Relaxed crystal structures

Gd3InC (Pm-3m), relaxed in r2SCAN:
{"group": "Pm-3m", "cell": {"a": 4.979}, "sites": [["Gd", "3c", 0, 0.5, 0.5], ["In", "1a", 0, 0, 0], ["C", "1b", 0.5, 0.5, 0.5]]}

Sc3GeB (Cmmm), relaxed in r2SCAN:
{"group": "Cmmm", "cell": {"a": 9.546, "b": 9.899, "c": 3.733}, "sites": [["Sc", "4e", 0.25, 0.25, 0], ["Sc", "4h", 0.2016, 0, 0.5], ["Sc", "4j", 0, 0.3443, 0.5], ["Ge", "4i", 0, 0.1229, 0], ["B", "4g", 0.403, 0, 0]]}

Sc3GaGe (Cmmm), relaxed in r2SCAN:
{"group": "Cmmm", "cell": {"a": 10.131, "b": 10.15, "c": 3.941}, "sites": [["Sc", "4e", 0.25, 0.25, 0], ["Sc", "4h", 0.1725, 0, 0.5], ["Sc", "4j", 0, 0.3232, 0.5], ["Ge", "4i", 0, 0.1265, 0], ["Ga", "4g", 0.375, 0, 0]]}

Sc3GaC (Cmcm), relaxed in r2SCAN:
{"group": "Cmcm", "cell": {"a": 3.352, "b": 11.817, "c": 9.037}, "sites": [["Sc", "4c", 0, 0.9565, 0.25], ["Sc", "8f", 0, 0.6261, 0.0421], ["Ga", "4c", 0, 0.2531, 0.25], ["C", "4a", 0, 0, 0]]}
